Relaxed point defects in ZnSnO3 (R3c)

Each is one defect in a periodic cell, named by the atoms that it adds and removes. Nearby atoms may have rearranged, and its site needn't be the most stable one. Unless it was free, the lattice is the bulk crystal's, which may come from another functional.

One interstitial Be atom (BeO48Sn16Zn16, charge +2), loosely relaxed in r2SCAN:
81
Lattice="-5.2697 -9.1274 0 -10.5394 0 0 -5.2697 -3.0425 -9.3479" pbc="T T T"
Zn -15.785 -3.042 -9.337
Zn -13.295 -7.645 -9.035
Sn -15.802 -6.075 -8.653
Sn -18.413 -10.651 -8.629
Sn -13.17 -10.654 -8.632
Sn -10.545 -6.08 -8.65
O -14.961 -10.811 -7.675
O -9.684 -10.81 -7.672
O -17.658 -9.023 -7.656
O -9.51 -7.559 -7.723
O -12.317 -6.27 -7.653
O -7.066 -6.266 -7.714
O -15.05 -4.454 -7.669
O -9.797 -4.439 -7.697
O -12.14 -3.009 -7.679
O -6.851 -2.989 -7.678
O -12.443 -9.038 -7.602
O -14.795 -7.511 -7.589
Zn -7.907 -4.57 -7.239
Zn -15.789 -9.138 -7.024
Zn -10.527 -9.124 -7.044
Zn -13.175 -4.568 -7.007
Sn -7.901 -7.624 -6.336
Sn -10.555 -3.027 -6.328
Sn -5.261 -3.043 -6.309
Sn -13.162 -7.593 -6.233
O -8.956 -9.08 -5.373
O -8.722 -5.999 -5.419
O -8.746 -3.118 -5.369
O -11.298 -10.605 -5.26
O -16.567 -10.521 -5.335
O -14.26 -9.033 -5.331
O -11.378 -7.791 -5.313
O -13.889 -5.946 -5.32
O -11.558 -4.492 -5.328
O -6.296 -4.534 -5.339
O -14.03 -3.216 -5.31
O -16.724 -7.704 -5.23
Zn -18.45 -10.647 -4.733
Zn -13.195 -10.557 -4.748
Zn -15.751 -6.07 -4.745
Zn -10.577 -6.095 -4.676
Sn -7.989 -4.572 -4.196
Sn -15.826 -9.132 -3.961
Sn -10.51 -9.124 -3.978
Sn -13.148 -4.548 -3.953
O -12.31 -9.371 -3.02
O -7.032 -9.246 -2.956
O -15.019 -7.498 -3.018
O -9.758 -7.491 -2.993
O -12.122 -6.04 -3.003
O -4.424 -4.752 -2.975
O -9.66 -4.726 -3.025
O -12.405 -2.918 -2.988
O -9.455 -1.491 -3.018
O -4.16 -1.421 -3.023
O -6.998 -5.789 -2.761
O -7.145 -3.206 -2.767
Zn -13.099 -7.655 -2.356
Zn -10.519 -3.06 -2.379
Zn -5.109 -2.97 -2.422
Zn -7.892 -7.586 -2.305
Be -7.069 -4.476 -1.884
Sn -5.141 -6.181 -1.608
Sn -10.523 -6.085 -1.637
Sn -7.911 -1.518 -1.61
Sn -2.59 -1.502 -1.632
O -13.916 -9 -0.673
O -11.563 -7.573 -0.681
O -6.287 -7.551 -0.657
O -6.114 -4.553 -0.652
O -11.26 -4.447 -0.675
O -3.696 -2.99 -0.701
O -11.351 -1.681 -0.66
O -6.098 -1.721 -0.695
O -8.634 -9.021 -0.644
O -13.949 -6.237 -0.631
O -8.749 -6.221 -0.614
O -8.886 -3.034 -0.633
Zn -13.141 -4.532 -0.027
Zn -5.256 -0.015 -0.039
